Relaxed surfaces of MgAl18Hf3Zn2 (Pmm2)

Miller indices refer to the conventional cell with roughly a = 4.0 Å, b = 4.0 Å, c = 24.4 Å. A slab's termination, or an adsorbate's site, needn't be the most stable one. Unless it was free, the lattice is the bulk crystal's, which may come from another functional.

A (001) slab (18 Al, 3 Hf, 1 Mg and 2 Zn atoms), relaxed in r2SCAN with the first 12 atoms held:
24
Lattice="4.0201 0 0 0 4.0303 0 0 0 37.2712" pbc="T T F"
Mg 0 0 5.941
Al 2.01 2.015 6.315
Al 2.01 0 8.269
Al 0 2.015 8.272
Hf 0 0 10.394
Al 2.01 2.015 10.386
Al 2.01 0 12.42
Zn 0 2.015 12.415
Hf 0 0 14.438
Al 2.01 2.015 14.439
Zn 2.01 0 16.462
Al 0 2.015 16.457
Hf 0 0 18.468
Al 2.01 2.015 18.512
Al 2.01 0 20.586
Al 0 2.015 20.587
Al 0 0 22.612
Al 2.01 2.015 22.575
Al 2.01 0 24.597
Al 0 2.015 24.596
Al 0 0 26.602
Al 2.01 2.015 26.599
Al 2.01 0 28.606
Al 0 2.015 28.606

A (001) slab with H added as an adsorbate (72 Al, 1 H, 12 Hf, 4 Mg and 8 Zn atoms), relaxed in r2SCAN with the first 48 atoms held:
97
Lattice="0 8.0606 0 -8.0402 -4.0303 0 0 0 37.2712" pbc="T T F"
Al -4.02 -2.015 6.186
Al -6.03 0 6.187
Al -2.01 0 6.187
Al -4.02 2.015 6.186
Al 0 2.015 6.186
Al -6.03 4.03 6.187
Al -2.01 4.03 6.187
Al 0 6.045 6.186
Al -6.03 -2.015 8.194
Al -4.02 0 8.191
Al 0 0 8.191
Al -6.03 2.015 8.194
Al -2.01 2.015 8.194
Al -4.02 4.03 8.191
Al 0 4.03 8.191
Al -2.01 6.045 8.194
Al -4.02 -2.015 10.2
Al -6.03 0 10.196
Al -2.01 0 10.196
Al -4.02 2.015 10.2
Al 0 2.015 10.2
Al -6.03 4.03 10.196
Al -2.01 4.03 10.196
Al 0 6.045 10.2
Al -6.03 -2.015 12.195
Al -4.02 0 12.174
Al 0 0 12.174
Al -6.03 2.015 12.195
Al -2.01 2.015 12.195
Al -4.02 4.03 12.174
Al 0 4.03 12.174
Al -2.01 6.045 12.195
Al -4.02 -2.015 14.189
Al -6.03 0 14.188
Al -2.01 0 14.188
Al -4.02 2.015 14.189
Al 0 2.015 14.189
Al -6.03 4.03 14.188
Al -2.01 4.03 14.188
Al 0 6.045 14.189
Al -6.03 -2.015 16.259
Hf -4.02 0 16.298
Hf 0 0 16.298
Al -6.03 2.015 16.259
Al -2.01 2.015 16.259
Hf -4.02 4.03 16.298
Hf 0 4.03 16.298
Al -2.01 6.045 16.259
Al -4.019 -2.015 18.309
Zn -6.03 0 18.305
Zn -2.01 0.001 18.307
Al -4.021 2.016 18.31
Al 0 2.015 18.31
Zn -6.03 4.031 18.304
Zn -2.01 4.031 18.306
Al 0.001 6.046 18.311
Hf -8.037 -4.028 20.332
Al -6.029 -2.014 20.334
Hf -8.038 0 20.329
Hf -4.021 0 20.329
Al -6.029 2.016 20.335
Al -2.01 2.017 20.333
Hf -4.021 4.032 20.329
Al -2.009 6.047 20.335
Zn -4.016 -2.012 22.359
Al -6.028 0.003 22.354
Al -2.014 0.003 22.35
Zn -8.039 2.014 22.356
Zn -4.015 2.015 22.362
Zn 0 2.021 22.359
Al -6.025 4.033 22.351
Al -2.008 4.032 22.351
Hf -8.038 -4.03 24.362
Al -6.031 -2.017 24.406
Hf -8.035 0.005 24.38
Hf -4.022 0 24.386
Al -6.027 2.019 24.373
Al -2.01 2.016 24.376
Hf -4.016 4.034 24.378
Al -2.004 6.05 24.372
Al -1.986 0.009 26.489
Al -6.039 0.07 26.49
Al -3.994 2.021 26.483
Al -0.01 2.013 26.473
Al -6.023 4.016 26.486
Al -1.997 4.044 26.484
Al -3.964 6.045 26.474
Al -0.001 6.077 26.489
Al -6.005 -1.992 28.268
Al -1.924 2.016 28.442
Al -6.023 2.05 28.473
Al -2.03 6.108 28.481
Mg -3.925 3.973 28.748
Mg -3.976 0.101 28.761
Mg -0.048 4.127 28.76
Mg -7.969 -3.988 28.87
H -6.58 -2.59 29.705

A (001) slab with H added as an adsorbate (72 Al, 1 H, 12 Hf, 4 Mg and 8 Zn atoms), relaxed in r2SCAN with the first 48 atoms held:
97
Lattice="0 8.0606 0 -8.0402 -4.0303 0 0 0 37.2712" pbc="T T F"
Mg -4.02 0 5.941
Mg 0 0 5.941
Mg -4.02 4.03 5.941
Mg 0 4.03 5.941
Al -6.03 -2.015 6.315
Al -6.03 2.015 6.315
Al -2.01 2.015 6.315
Al -2.01 6.045 6.315
Al -4.02 -2.015 8.272
Al -6.03 0 8.269
Al -2.01 0 8.269
Al -4.02 2.015 8.272
Al 0 2.015 8.272
Al -6.03 4.03 8.269
Al -2.01 4.03 8.269
Al 0 6.045 8.272
Al -6.03 -2.015 10.386
Hf -4.02 0 10.394
Hf 0 0 10.394
Al -6.03 2.015 10.386
Al -2.01 2.015 10.386
Hf -4.02 4.03 10.394
Hf 0 4.03 10.394
Al -2.01 6.045 10.386
Zn -4.02 -2.015 12.415
Al -6.03 0 12.42
Al -2.01 0 12.42
Zn -4.02 2.015 12.415
Zn 0 2.015 12.415
Al -6.03 4.03 12.42
Al -2.01 4.03 12.42
Zn 0 6.045 12.415
Al -6.03 -2.015 14.439
Hf -4.02 0 14.438
Hf 0 0 14.438
Al -6.03 2.015 14.439
Al -2.01 2.015 14.439
Hf -4.02 4.03 14.438
Hf 0 4.03 14.438
Al -2.01 6.045 14.439
Al -4.02 -2.015 16.457
Zn -6.03 0 16.462
Zn -2.01 0 16.462
Al -4.02 2.015 16.457
Al 0 2.015 16.457
Zn -6.03 4.03 16.462
Zn -2.01 4.03 16.462
Al 0 6.045 16.457
Al -6.03 -2.015 18.52
Hf -4.019 0 18.469
Hf -0.001 0.002 18.469
Al -6.03 2.014 18.52
Al -2.009 2.017 18.52
Hf -4.02 4.028 18.47
Hf -0.001 4.031 18.461
Al -2.009 6.045 18.521
Al -8.037 -2.009 20.58
Al -6.031 -0.003 20.586
Al -2.011 -0.002 20.588
Al -8.039 2.013 20.585
Al -4.023 2.02 20.587
Al -6.03 4.036 20.587
Al -2.008 4.031 20.584
Al -4.019 6.042 20.587
Al -6.033 -2.02 22.58
Al -4.023 -0.002 22.615
Al -6.025 2.012 22.582
Al -2.006 2.014 22.58
Al -8.033 4.024 22.612
Al -4.022 4.034 22.621
Al -0.003 4.036 22.611
Al -2.012 6.048 22.58
Al -8.039 -2.008 24.61
Al -4.021 -2.013 24.619
Al -6.034 0.011 24.613
Al -2.007 0.003 24.605
Al -4.019 2.013 24.614
Al -6.03 4.027 24.621
Al -2.015 4.028 24.616
Al -0.012 6.04 24.604
Al -6.027 -2.021 26.634
Al -8.038 0.003 26.613
Al -4.019 0.007 26.612
Al -0.012 -0.005 26.618
Al -6.038 2.009 26.605
Al -2.009 2.015 26.613
Al -4.024 4.032 26.638
Al -2 6.048 26.606
Al -6.049 0.024 28.61
Al -2.027 -0.027 28.629
Al -8.031 2.033 28.628
Al -4.011 1.998 28.61
Al -0.027 2.018 28.622
Al -6.032 4.024 28.637
Al -1.99 4.037 28.604
Al -4.01 6.049 28.64
H -5.03 5.044 29.69

A (001) slab with N added as an adsorbate (72 Al, 12 Hf, 4 Mg, 1 N and 8 Zn atoms), relaxed in r2SCAN with the first 48 atoms held:
97
Lattice="0 8.0606 0 -8.0402 -4.0303 0 0 0 37.2712" pbc="T T F"
Al -4.02 -2.015 6.186
Al -6.03 0 6.187
Al -2.01 0 6.187
Al -4.02 2.015 6.186
Al 0 2.015 6.186
Al -6.03 4.03 6.187
Al -2.01 4.03 6.187
Al 0 6.045 6.186
Al -6.03 -2.015 8.194
Al -4.02 0 8.191
Al 0 0 8.191
Al -6.03 2.015 8.194
Al -2.01 2.015 8.194
Al -4.02 4.03 8.191
Al 0 4.03 8.191
Al -2.01 6.045 8.194
Al -4.02 -2.015 10.2
Al -6.03 0 10.196
Al -2.01 0 10.196
Al -4.02 2.015 10.2
Al 0 2.015 10.2
Al -6.03 4.03 10.196
Al -2.01 4.03 10.196
Al 0 6.045 10.2
Al -6.03 -2.015 12.195
Al -4.02 0 12.174
Al 0 0 12.174
Al -6.03 2.015 12.195
Al -2.01 2.015 12.195
Al -4.02 4.03 12.174
Al 0 4.03 12.174
Al -2.01 6.045 12.195
Al -4.02 -2.015 14.189
Al -6.03 0 14.188
Al -2.01 0 14.188
Al -4.02 2.015 14.189
Al 0 2.015 14.189
Al -6.03 4.03 14.188
Al -2.01 4.03 14.188
Al 0 6.045 14.189
Al -6.03 -2.015 16.259
Hf -4.02 0 16.298
Hf 0 0 16.298
Al -6.03 2.015 16.259
Al -2.01 2.015 16.259
Hf -4.02 4.03 16.298
Hf 0 4.03 16.298
Al -2.01 6.045 16.259
Al -4.02 -2.015 18.312
Zn -6.03 0 18.308
Zn -2.01 0 18.308
Al -4.02 2.015 18.311
Al -0.001 2.015 18.311
Zn -6.03 4.03 18.308
Zn -2.01 4.03 18.308
Al 0.001 6.045 18.311
Al -6.031 -2.015 20.332
Hf -4.02 -0.002 20.332
Hf 0 0 20.328
Al -6.028 2.015 20.343
Al -2.012 2.015 20.343
Hf -4.02 4.032 20.332
Hf 0 4.03 20.328
Al -2.009 6.045 20.332
Zn -8.039 -2.015 22.348
Zn -0.002 6.045 22.348
Zn -4.02 -2.015 22.363
Al -6.023 -0.004 22.355
Al -2.017 -0.004 22.355
Zn -4.02 2.015 22.38
Al -6.023 4.035 22.355
Al -2.017 4.035 22.355
Hf 0 0 24.349
Hf 0 4.03 24.349
Al -6.045 -2.015 24.411
Hf -4.02 -0.021 24.404
Al -6.029 2.015 24.405
Al -2.012 2.015 24.405
Hf -4.02 4.051 24.404
Al -1.995 6.045 24.411
Al -8.029 -2.015 26.483
Al -4.02 -2.015 26.5
Al -6.08 0.003 26.47
Al -1.961 0.003 26.47
Al -4.02 2.015 26.49
Al -6.08 4.028 26.47
Al -1.961 4.028 26.47
Al -0.012 6.045 26.483
Al -6.084 2.015 28.429
Al -1.957 2.015 28.429
Al -5.99 -2.015 28.499
N -4.021 -2.015 28.481
Al -2.052 6.045 28.499
Mg -4.021 0.105 28.757
Mg -4.021 3.925 28.757
Mg -0.001 0 28.905
Mg -0.001 4.031 28.905
